Relaxed structures from a DFT study of these cases:
- an O vacancy near the interface of amorphous Al2O3 on amorphous In3GaZn2O8
- an O vacancy with 2 N in place of 2 O beside it near the interface of amorphous Al2O3 on amorphous In3GaZn2O8

They can include metastable forms and reference structures, such as a clean host or a free molecule. Learned potentials proposed many of the starting structures, and made any amorphous part.

A periodic cell (Al52Ga10In30N2O155Zn20, charge -2), relaxed in r2SCAN:
269
Lattice="11 0 0 0 11 0 0 0 26.1985" pbc="T T T"
O 7.584 9.495 0.245
O 0.325 10.048 0.178
In 8.19 3.524 0.373
O 5.527 7.169 0.597
In 2.532 3.733 0.656
Zn 3.604 0.337 0.772
Zn 7.357 0.336 1.049
O 9.239 5.143 0.983
Ga 5.707 5.268 1.035
O 5.937 3.186 1.138
In 3.455 7.457 1.108
O 1.311 7.724 1.145
In 9.431 9.066 1.085
O 3.83 5.225 1.403
In 0.1 5.996 1.425
O 9.075 2.177 1.664
Zn 10.976 2.348 1.656
O 3.262 9.679 1.723
O 3.273 2.038 1.887
Zn 1.324 9.757 1.949
O 0.981 3.929 2.248
O 5.925 0.135 2.386
O 9.456 7.446 2.379
O 8.838 10.552 2.501
O 0.835 0.752 2.598
O 6.519 5.639 2.722
Zn 8.448 5.709 2.688
In 5.303 2.107 2.803
O 3.967 7.273 3.152
Ga 2.334 1.522 3.445
Zn 4.165 5.22 3.417
Zn 8.856 2.765 3.499
In 4.307 9.477 3.537
Ga 10.251 0.037 3.629
O 0.603 6.493 3.581
O 0.205 9.406 3.578
O 7.148 2.01 3.925
O 9.442 4.532 3.993
Ga 10.216 7.698 4.093
O 3.681 0.455 4.213
O 4.726 3.555 4.203
O 6.168 8.962 4.214
In 7.251 10.742 4.159
In 0.661 4.423 4.311
Zn 2.344 7.13 4.301
O 10.024 1.576 4.56
In 6.441 6.923 4.566
O 1.815 2.592 4.84
O 2.669 5.297 4.8
O 8.562 7.184 4.98
O 2.985 8.769 5.155
Zn 1.197 9.486 5.311
O 8.983 10.239 5.419
In 6.355 2.951 5.623
O 6.875 5.056 5.659
O 10.9 8.1 5.846
Zn 4.39 0.539 6.025
O 6.484 0.56 6.028
In 8.989 5.025 6.064
In 3.199 3.891 6.153
O 0.137 4.866 6.296
O 5.167 6.978 6.266
Zn 1.254 1.566 6.438
In 9.098 1.109 6.457
O 4.584 2.391 6.617
O 8.153 3.038 6.772
In 8.945 8.485 6.8
O 1.351 10.663 6.778
Zn 0.43 6.599 7.058
In 3.936 8.367 7.084
Zn 5.9 5.541 7.307
O 10.671 1.95 7.362
O 9.399 6.509 7.591
O 4.364 10.401 7.62
O 2.166 2.826 7.683
O 1.858 7.815 7.786
O 7.198 8.867 7.876
O 4.219 4.713 8.063
In 6.493 10.897 8.068
Ga 0.996 9.531 8.152
O 8.415 0.692 8.475
In 4.017 2.58 8.7
O 10.238 9.217 8.659
In 7.871 2.898 8.924
O 6.895 4.914 8.902
O 5.988 1.846 9.003
In 0.356 2.983 8.96
Zn 8.732 5.705 9.215
O 4.392 8.13 9.244
O 9.596 4.007 9.57
Zn 2.391 7.593 9.707
In 6.602 8.238 9.782
O 1.888 9.695 9.781
In 4.007 10.204 9.886
In 4.925 5.206 10.004
O 3.291 1.17 10.082
O 6.122 10.274 10.191
O 10.947 1.345 10.259
O 1.848 3.653 10.291
O 8.559 7.357 10.315
Ga 10.19 8.238 10.255
In 9.24 0.266 10.373
O 0.547 7.024 10.393
Zn 1.509 0.411 10.672
O 4.618 3.337 10.86
Zn 6.005 1.759 10.996
O 8.015 1.937 10.979
O 3.182 6.272 10.963
O 6.05 6.578 11.047
In 1.25 5.322 11.314
Ga 2.974 2.725 11.532
O 10.076 9.608 11.563
Zn 7.923 6.601 12.028
O 3.668 9.538 12.048
In 4.48 7.541 12.105
O 2.062 1.319 12.344
In 9.097 3.044 12.418
O 7.905 4.792 12.535
O 10.882 4.266 12.588
O 6.205 8.589 12.615
O 5.345 1.239 12.731
O 2.607 4.143 12.885
Zn 5.542 10.365 12.894
O 10.004 1.23 13.229
O 8.726 7.707 13.403
Ga 9.991 9.002 13.352
Ga 0.784 1.161 13.612
In 2.419 9.179 13.654
Al 1.096 4.027 13.814
O 0.606 8.06 13.808
O 3.544 7.247 13.971
O 5.446 4.051 14.065
Al 7.199 4.507 14.12
Zn 3.836 5.146 14.051
Ga 5.952 2.215 14.16
N 7.801 2.704 14.318
In 6.979 8.176 14.502
O 1.274 10.689 14.544
O 0.959 2.599 14.742
O 6.352 10.226 14.729
O 1.255 5.338 14.904
O 9.474 9.957 14.888
In 9 1.15 15.18
Al 0.682 6.96 15.213
N 7.246 5.94 15.252
O 3.105 9.323 15.677
O 5.261 1.594 15.853
O 3.966 5.752 15.991
O 10.138 7.241 16.006
Al 3.628 7.611 15.995
O 5.508 7.708 16.065
Al 6.09 0.03 16.237
Al 9.754 9.003 16.349
Al 1.816 10.421 16.263
O 2.874 3.457 16.388
Al 5.715 5.833 16.387
Al 8.562 6.482 16.413
Al 1.173 2.571 16.54
O 1.911 7.065 16.457
Al 2.238 5.164 16.589
O 10.306 2.027 16.677
O 7.768 0.331 16.799
O 8.103 8.304 16.768
O 1.988 1.045 16.883
Al 4.455 2.847 16.909
O 0.288 9.681 16.988
O 5.689 4.15 17.201
O 0.509 4.201 17.167
O 8.823 5.061 17.441
O 5.446 9.89 17.444
Al 9.753 3.514 17.482
Al 6.442 8.308 17.529
O 7.992 2.81 17.893
O 6.662 6.388 17.954
O 3.895 7.748 17.976
Al 7.214 4.371 18.103
O 2.564 10.204 18.238
Al 7.875 1.149 18.359
O 4.191 1.959 18.414
O 2.463 5.274 18.398
Al 4.073 9.406 18.43
Al 2.513 1.089 18.705
Al 0.81 9.583 18.716
O 1.38 2.505 18.843
Al 2.651 6.921 18.913
Al 1.06 4.333 19.052
O 6.45 0.563 19.225
O 1.288 7.969 19.223
O 10.117 3.43 19.269
O 6.756 8.531 19.278
O 10.107 9.053 19.295
O 9.297 0.821 19.375
O 10.969 5.71 19.457
O 0.75 0.159 19.608
Al 10.846 1.803 19.587
Al 7.162 6.79 19.7
O 7.448 4.726 19.861
Al 10.625 7.4 19.929
Al 5.041 1.528 19.957
Al 9.379 4.998 20.002
O 8.872 6.783 20.032
O 4.493 9.367 20.2
Al 6.338 9.986 20.345
Al 9.443 10.309 20.296
O 3.325 0.867 20.397
O 3.373 6.761 20.539
O 1.784 4.285 20.898
O 5.873 6.384 20.864
O 5.86 2.834 20.951
O 7.936 10.18 21.109
O 0.389 1.874 21.319
Al 6.07 4.633 21.322
Al 4.765 7.753 21.309
O 5.522 0.37 21.422
Al 0.911 0.165 21.508
Al 3.75 10.489 21.518
Al 2.883 5.48 21.627
O 0.088 7.401 21.648
O 2.042 9.809 21.567
O 9.778 4.623 21.673
O 10.372 10.372 21.77
O 6.124 8.766 21.994
Al 1.328 3.08 22.105
O 4.307 4.564 22.19
Al 6.445 1.692 22.301
Al 1.657 8.131 22.4
Al 0.06 5.733 22.56
O 3.573 8.249 22.594
O 8.111 2.267 22.684
Al 7.504 9.55 22.699
O 7.127 4.849 22.825
O 1.839 6.277 22.806
O 2.728 2.397 23.009
Al 8.745 4.053 22.989
O 3.936 10.891 23.321
O 0.593 4.025 23.352
O 0.987 0.398 23.454
Al 4.096 3.407 23.521
O 8.933 8.872 23.495
Al 10.401 9.965 23.465
O 6.997 0.072 23.59
O 5.547 2.404 23.68
O 9.773 5.865 23.804
Al 2.621 0.856 23.917
O 0.705 8.779 23.861
O 4.948 6.412 24.042
Al 6.5 5.768 24.237
Al 4.113 7.892 24.221
Al 8.453 1.444 24.258
Al 9.194 7.355 24.447
Al 5.376 10.791 24.388
O 9.779 0.302 24.565
O 9.275 3.338 24.593
O 5.36 9.081 24.817
O 7.494 7.121 24.854
Al 0 3.838 24.986
O 3.958 3.402 25.292
O 2.781 8.039 25.34
Al 0.477 0.603 25.366
O 2.284 0.645 25.587
Al 5.609 2.533 25.611
O 6.553 4.622 25.573
Al 0.989 8.386 25.626
O 7.403 1.753 25.662
O 5.067 0.79 25.785
O 10.239 7.739 25.796
O 0.356 2.313 25.878
Al 6.527 8.245 25.866
O 0.987 4.94 25.953

A periodic cell (Al52Ga10In30N2O155Zn20), relaxed in r2SCAN:
269
Lattice="11 0 0 0 11 0 0 0 26.1985" pbc="T T T"
O 0.363 10.125 0.199
In 8.293 3.491 0.316
O 7.531 9.439 0.259
In 2.529 3.76 0.605
O 5.571 7.102 0.613
Zn 6.915 0.203 0.841
Zn 3.566 0.381 0.772
O 9.256 5.174 0.974
Ga 5.732 5.214 1.059
In 3.497 7.447 1.104
In 9.403 9.156 1.109
O 5.952 3.167 1.166
O 1.355 7.774 1.184
O 3.85 5.209 1.424
In 0.107 6.069 1.42
Zn 0.034 2.479 1.585
O 9.167 2.253 1.705
O 3.285 9.71 1.724
O 3.297 2.074 1.902
Zn 1.347 9.764 1.944
O 1.034 4.008 2.268
O 9.446 7.497 2.397
O 5.853 0.112 2.463
O 0.861 0.838 2.559
O 8.838 10.565 2.567
Zn 8.46 5.729 2.666
In 5.309 2.128 2.828
O 6.533 5.623 2.764
O 3.995 7.29 3.159
Ga 2.344 1.579 3.445
Zn 4.133 5.211 3.415
Ga 10.316 0.154 3.503
Zn 8.857 2.782 3.511
In 4.33 9.523 3.527
O 0.598 6.551 3.606
O 0.223 9.487 3.59
O 7.149 2.012 3.942
O 9.444 4.552 4.005
Ga 10.201 7.757 4.096
O 4.706 3.56 4.244
In 7.287 10.746 4.167
O 3.632 0.473 4.253
In 0.656 4.476 4.307
Zn 2.351 7.164 4.266
O 6.163 8.981 4.266
O 10.004 1.557 4.595
In 6.426 6.93 4.556
O 2.669 5.335 4.828
O 1.793 2.624 4.85
O 8.548 7.189 4.992
O 2.986 8.792 5.152
Zn 1.198 9.528 5.303
In 6.353 2.943 5.642
O 8.888 10.225 5.552
O 6.863 5.053 5.683
O 10.883 8.148 5.851
Zn 4.369 0.562 6.042
O 6.448 0.589 6.043
In 8.977 5.05 6.049
In 3.189 3.887 6.136
O 0.126 4.881 6.304
O 5.163 6.982 6.269
Zn 1.227 1.582 6.431
In 9.088 1.098 6.482
O 4.576 2.414 6.655
O 8.144 3.035 6.799
In 8.917 8.485 6.806
O 1.367 10.68 6.79
Zn 0.425 6.626 7.016
In 3.92 8.375 7.058
Zn 5.867 5.529 7.305
O 10.659 1.926 7.393
O 9.389 6.522 7.588
O 4.355 10.403 7.629
O 2.149 2.846 7.681
O 1.84 7.826 7.785
O 7.162 8.871 7.869
O 4.195 4.742 8.092
Ga 0.977 9.54 8.143
In 6.471 10.905 8.073
O 8.389 0.681 8.51
In 3.991 2.615 8.72
O 10.227 9.224 8.665
In 7.843 2.899 8.936
O 6.858 4.943 8.931
O 5.966 1.856 9.036
In 0.345 2.998 8.957
Zn 8.721 5.698 9.188
O 4.366 8.111 9.197
O 9.566 4.003 9.553
Zn 2.374 7.603 9.707
In 6.564 8.209 9.723
O 1.874 9.704 9.77
In 3.989 10.196 9.879
In 4.896 5.259 10.024
O 3.297 1.173 10.081
O 6.094 10.215 10.21
O 10.957 1.36 10.263
O 1.818 3.68 10.29
O 8.529 7.354 10.276
Ga 10.16 8.238 10.25
In 9.258 0.293 10.376
O 0.526 7.04 10.418
Zn 1.52 0.423 10.672
O 4.569 3.392 10.871
Zn 5.968 1.823 11.021
O 7.996 1.914 10.984
O 3.166 6.299 10.973
O 6.022 6.663 11.07
In 1.227 5.338 11.339
O 10.025 9.633 11.527
Ga 2.939 2.75 11.552
Zn 7.946 6.518 11.975
O 3.621 9.526 12.029
In 4.459 7.544 12.181
O 2.038 1.34 12.341
In 9.064 3.022 12.427
O 7.787 4.72 12.46
O 10.799 4.298 12.571
O 5.236 1.288 12.694
O 2.486 4.169 12.882
O 6.075 8.61 12.912
Zn 5.433 10.382 12.892
O 9.988 1.231 13.227
O 8.73 7.712 13.254
Ga 9.962 9.032 13.341
Ga 0.774 1.185 13.627
In 2.365 9.163 13.671
Al 0.972 4.066 13.843
O 0.53 8.083 13.849
O 3.388 7.252 13.938
Zn 3.624 5.207 14.045
Al 7.185 4.479 14.107
Ga 6.135 1.726 14.246
N 7.755 2.685 14.296
O 5.413 4.548 14.338
O 1.259 10.704 14.537
In 7.103 7.977 14.552
O 6.426 10.794 14.634
O 0.891 2.624 14.753
O 1.134 5.38 14.924
O 9.431 9.967 14.865
In 9.007 1.147 15.217
N 7.419 5.891 15.268
Al 0.579 7.002 15.293
O 3.078 9.312 15.673
Al 5.61 5.595 15.921
O 5.268 1.655 15.967
O 3.804 5.765 15.989
Al 3.573 7.594 16.042
O 5.476 7.574 15.974
O 10.055 7.3 16.122
Al 6.114 0.087 16.343
Al 1.798 10.427 16.273
O 2.825 3.467 16.395
Al 9.683 9.063 16.374
O 1.829 7.1 16.512
Al 1.153 2.578 16.565
Al 2.153 5.17 16.621
Al 8.486 6.498 16.625
O 10.283 2.03 16.706
O 7.975 8.411 16.657
O 7.812 0.329 16.863
O 1.974 1.051 16.877
Al 4.422 2.913 16.938
O 0.245 9.726 16.987
O 0.49 4.201 17.203
O 5.658 4.236 17.185
O 5.412 9.832 17.358
Al 9.736 3.504 17.543
O 8.881 5.051 17.547
Al 6.348 8.204 17.499
O 7.943 2.84 17.911
O 6.911 6.445 17.954
O 3.911 7.755 17.967
Al 7.195 4.452 18.095
O 2.548 10.207 18.227
Al 7.865 1.184 18.408
O 4.154 2.011 18.437
O 2.438 5.28 18.415
Al 4.065 9.42 18.428
Al 2.503 1.097 18.701
Al 0.785 9.582 18.712
O 1.355 2.49 18.85
Al 2.646 6.928 18.906
Al 1.056 4.329 19.089
O 6.402 0.551 19.203
O 1.289 7.983 19.244
O 10.107 3.421 19.332
O 6.715 8.548 19.251
O 10.089 9.044 19.295
O 9.275 0.838 19.426
O 10.973 5.702 19.531
O 0.722 0.14 19.634
Al 10.838 1.796 19.622
Al 7.202 6.846 19.723
Al 5.011 1.53 19.946
O 7.444 4.724 19.886
Al 9.367 5.006 20.048
Al 10.637 7.404 19.97
O 8.889 6.803 20.116
O 4.483 9.374 20.198
Al 6.333 9.979 20.344
Al 9.449 10.306 20.311
O 3.324 0.848 20.392
O 3.395 6.761 20.516
O 5.849 2.83 20.932
O 1.822 4.262 20.883
O 5.889 6.395 20.851
O 7.934 10.159 21.113
O 0.396 1.866 21.346
Al 6.08 4.643 21.285
Al 4.768 7.752 21.286
O 5.52 0.359 21.44
Al 0.899 0.154 21.525
Al 3.746 10.478 21.53
Al 2.912 5.471 21.598
O 2.044 9.814 21.606
O 0.107 7.412 21.685
O 9.728 4.665 21.763
O 10.364 10.36 21.8
O 6.128 8.748 21.986
Al 1.368 3.069 22.098
O 4.332 4.561 22.183
Al 6.393 1.709 22.261
Al 1.678 8.127 22.42
Al 0.123 5.738 22.58
O 3.6 8.245 22.595
O 8.09 2.129 22.688
Al 7.534 9.471 22.689
O 7.121 4.768 22.811
O 1.903 6.287 22.784
Al 8.675 3.856 22.918
O 2.767 2.373 22.981
O 0.676 4.047 23.324
O 3.93 10.876 23.354
O 0.976 0.4 23.489
Al 4.11 3.401 23.511
O 8.965 8.823 23.514
Al 10.427 9.944 23.494
O 5.551 2.366 23.687
O 7.015 10.953 23.66
Al 2.615 0.864 23.915
O 0.735 8.776 23.897
O 10.127 5.92 24.033
O 4.993 6.376 24.082
Al 8.326 1.206 24.239
Al 6.536 5.691 24.234
Al 4.117 7.837 24.214
Al 5.362 10.723 24.395
Al 9.284 7.338 24.51
O 9.767 0.265 24.594
O 9.256 3.473 24.556
O 7.565 7.029 24.849
O 5.363 9.018 24.828
Al 10.946 4.098 24.913
O 3.982 3.389 25.289
Al 0.459 0.705 25.364
O 2.805 8.025 25.358
O 2.288 0.77 25.599
Al 5.651 2.574 25.608
O 6.557 4.532 25.569
O 7.415 1.734 25.663
Al 1.015 8.432 25.66
O 5.149 0.732 25.84
O 0.331 2.452 25.817
Al 6.547 8.145 25.828
O 10.244 7.833 25.89
O 1.038 5.033 25.977

A periodic cell (Al52Ga10In30N2O155Zn20), relaxed in r2SCAN:
269
Lattice="11 0 0 0 11 0 0 0 26.1985" pbc="T T T"
O 7.544 9.462 0.25
O 0.334 10.066 0.211
In 8.228 3.509 0.405
In 2.546 3.76 0.642
O 5.536 7.143 0.597
Zn 6.957 0.227 0.843
Zn 3.59 0.353 0.782
O 9.221 5.175 1.001
Ga 5.728 5.26 1.051
In 3.473 7.457 1.115
In 9.403 9.114 1.091
O 5.969 3.189 1.16
O 1.33 7.735 1.165
O 3.851 5.223 1.42
In 0.086 6.038 1.424
Zn 0.041 2.443 1.637
O 9.175 2.241 1.715
O 3.277 9.685 1.735
O 3.294 2.058 1.896
Zn 1.344 9.727 1.957
O 1.033 4 2.268
O 5.852 0.117 2.438
O 9.464 7.483 2.393
O 0.87 0.808 2.554
O 8.842 10.537 2.554
O 6.527 5.648 2.747
Zn 8.459 5.734 2.716
In 5.319 2.124 2.812
O 3.971 7.284 3.167
Zn 4.148 5.218 3.425
Ga 10.316 0.118 3.495
Ga 2.343 1.566 3.454
Zn 8.869 2.766 3.534
O 0.599 6.539 3.608
O 0.234 9.464 3.602
In 4.313 9.499 3.551
O 7.157 1.999 3.93
O 9.451 4.537 4.02
Ga 10.207 7.748 4.108
O 3.603 0.44 4.248
O 4.718 3.552 4.21
O 6.168 8.963 4.224
In 7.28 10.738 4.161
In 0.665 4.472 4.319
Zn 2.341 7.155 4.298
O 10.033 1.533 4.575
In 6.436 6.928 4.571
O 2.682 5.324 4.826
O 1.794 2.621 4.852
O 8.552 7.187 4.983
O 2.975 8.781 5.184
Zn 1.192 9.525 5.339
In 6.334 2.932 5.624
O 8.871 10.224 5.561
O 6.87 5.051 5.665
O 10.872 8.148 5.865
Zn 4.337 0.55 6.037
O 6.38 0.544 5.995
In 8.987 5.011 6.081
In 3.168 3.906 6.176
O 0.143 4.91 6.3
O 5.165 6.981 6.274
In 9.154 1.1 6.474
Zn 1.214 1.61 6.466
O 4.554 2.409 6.624
O 8.123 3.007 6.749
In 8.898 8.476 6.822
O 1.264 10.703 6.815
Zn 0.406 6.639 7.047
In 3.92 8.348 7.096
O 10.636 2.124 7.34
Zn 5.885 5.527 7.302
O 9.371 6.513 7.598
O 4.324 10.38 7.622
O 2.16 2.834 7.707
O 1.836 7.832 7.805
O 7.163 8.835 7.934
In 6.471 10.869 8.02
O 4.192 4.737 8.06
Ga 0.97 9.547 8.18
O 8.395 0.66 8.435
In 4.012 2.587 8.707
O 10.214 9.217 8.683
In 7.85 2.884 8.895
O 6.853 4.897 8.897
O 5.984 1.829 8.969
In 0.37 3.038 9.013
Zn 8.68 5.695 9.211
O 4.376 8.109 9.251
O 9.545 4 9.502
Zn 2.348 7.578 9.73
In 6.574 8.238 9.848
O 1.875 9.671 9.804
In 3.991 10.185 9.871
In 4.866 5.211 10.006
O 3.306 1.151 10.063
O 0.003 1.268 10.11
O 6.097 10.286 10.172
In 9.276 0.256 10.275
O 1.887 3.779 10.28
O 8.52 7.339 10.316
Ga 10.149 8.217 10.261
O 0.498 7.01 10.423
Zn 1.546 0.412 10.687
O 4.606 3.325 10.833
Zn 5.987 1.685 10.95
O 8.018 1.859 10.931
O 3.146 6.293 10.996
O 6.026 6.542 11.048
Ga 2.942 2.777 11.526
In 1.2 5.379 11.474
O 9.953 9.639 11.489
O 3.69 9.534 12.043
Zn 7.964 6.581 12.055
In 4.476 7.524 12.12
O 2.071 1.334 12.329
O 10.965 3.72 12.263
In 9.057 2.917 12.418
O 7.984 4.772 12.536
O 6.227 8.575 12.56
O 5.395 1.215 12.709
O 2.618 4.092 12.941
Zn 5.571 10.347 12.877
O 10.018 1.095 13.248
Ga 9.932 9.151 13.318
O 8.736 7.775 13.371
Ga 0.799 1.2 13.617
Al 0.978 3.968 13.664
O 0.584 8.321 13.728
In 2.453 9.262 13.661
O 0.665 5.632 13.843
O 5.493 4.022 14.03
O 3.579 7.211 13.964
Ga 5.982 2.189 14.145
Al 7.242 4.487 14.103
Zn 3.862 5.064 14.079
N 7.834 2.675 14.31
In 6.973 8.151 14.484
O 1.395 10.801 14.584
O 6.337 10.183 14.723
O 0.923 2.666 14.755
Al 0.587 6.966 14.901
O 9.458 9.991 14.918
In 9.037 1.143 15.218
N 7.276 5.938 15.22
O 3.04 9.221 15.697
O 5.284 1.565 15.829
O 10.164 7.259 15.902
Al 3.609 7.518 15.918
O 4.027 5.691 16.008
O 1.866 6.733 16.083
O 5.516 7.678 16.068
Al 6.104 0 16.234
Al 9.788 8.988 16.328
Al 1.842 10.422 16.294
O 2.923 3.442 16.369
Al 5.768 5.819 16.39
Al 8.622 6.478 16.351
Al 1.204 2.572 16.539
O 10.351 2.036 16.704
Al 2.348 5.106 16.729
O 7.769 0.334 16.801
O 8.141 8.275 16.763
O 2.022 1.055 16.896
Al 4.512 2.818 16.899
O 0.307 9.673 16.987
O 0.59 4.25 17.074
O 5.748 4.118 17.177
O 8.857 5.073 17.403
O 5.454 9.852 17.433
Al 9.791 3.538 17.465
Al 6.485 8.289 17.514
O 8.046 2.817 17.889
O 3.773 7.709 17.91
O 6.668 6.363 17.961
Al 7.256 4.373 18.098
O 2.578 10.2 18.225
Al 7.89 1.157 18.36
O 4.219 1.961 18.412
Al 4.067 9.355 18.396
O 2.489 5.278 18.48
Al 2.537 1.093 18.708
Al 0.82 9.587 18.718
O 1.407 2.529 18.826
Al 2.665 6.92 19.013
Al 1.063 4.335 19.11
O 6.464 0.557 19.217
O 10.179 3.462 19.247
O 1.292 7.964 19.214
O 6.767 8.514 19.267
O 10.125 9.064 19.308
O 9.313 0.834 19.377
O 10.983 5.725 19.464
O 0.775 0.172 19.595
Al 10.868 1.806 19.564
Al 7.176 6.78 19.703
O 7.485 4.715 19.86
Al 10.63 7.413 19.945
Al 5.059 1.516 19.958
Al 9.397 5.011 20.023
O 8.884 6.788 20.053
O 4.499 9.333 20.178
Al 6.346 9.971 20.328
Al 9.447 10.321 20.298
O 3.343 0.859 20.392
O 3.398 6.755 20.597
O 1.793 4.298 20.926
O 5.891 6.365 20.869
O 5.881 2.816 20.963
O 7.94 10.179 21.102
O 0.401 1.881 21.303
Al 6.09 4.615 21.326
Al 4.796 7.743 21.338
O 5.531 0.345 21.418
Al 0.915 0.169 21.497
Al 3.76 10.469 21.508
O 2.043 9.813 21.569
O 9.796 4.623 21.691
Al 2.904 5.471 21.683
O 0.118 7.398 21.657
O 10.375 10.383 21.773
O 6.145 8.755 21.996
Al 1.334 3.074 22.112
O 4.328 4.544 22.215
Al 6.463 1.661 22.305
Al 1.67 8.139 22.42
Al 0.089 5.737 22.581
O 3.588 8.277 22.603
O 8.128 2.247 22.693
Al 7.524 9.545 22.695
O 7.145 4.826 22.828
O 1.865 6.29 22.846
O 2.732 2.381 23.006
Al 8.754 4.017 22.983
O 3.943 10.895 23.323
O 0.622 4.03 23.359
O 0.976 0.4 23.459
Al 4.107 3.369 23.523
O 8.949 8.877 23.509
Al 10.416 9.982 23.472
O 7.007 0.063 23.596
O 5.554 2.36 23.694
O 9.835 5.871 23.848
Al 2.612 0.84 23.902
O 0.713 8.788 23.881
O 4.974 6.429 24.035
Al 6.512 5.743 24.233
Al 4.112 7.894 24.226
Al 8.477 1.448 24.275
Al 5.378 10.789 24.374
Al 9.22 7.358 24.462
O 9.791 0.304 24.597
O 9.291 3.334 24.603
O 5.358 9.081 24.824
O 7.516 7.089 24.853
Al 0.009 3.872 24.982
O 3.974 3.378 25.3
Al 0.489 0.617 25.388
O 2.789 8.037 25.357
O 2.308 0.634 25.58
Al 5.65 2.573 25.609
O 6.546 4.581 25.566
Al 0.994 8.4 25.642
O 7.421 1.764 25.674
O 5.152 0.754 25.844
O 10.236 7.766 25.832
Al 6.522 8.199 25.836
O 0.409 2.345 25.87
O 0.989 4.967 25.969
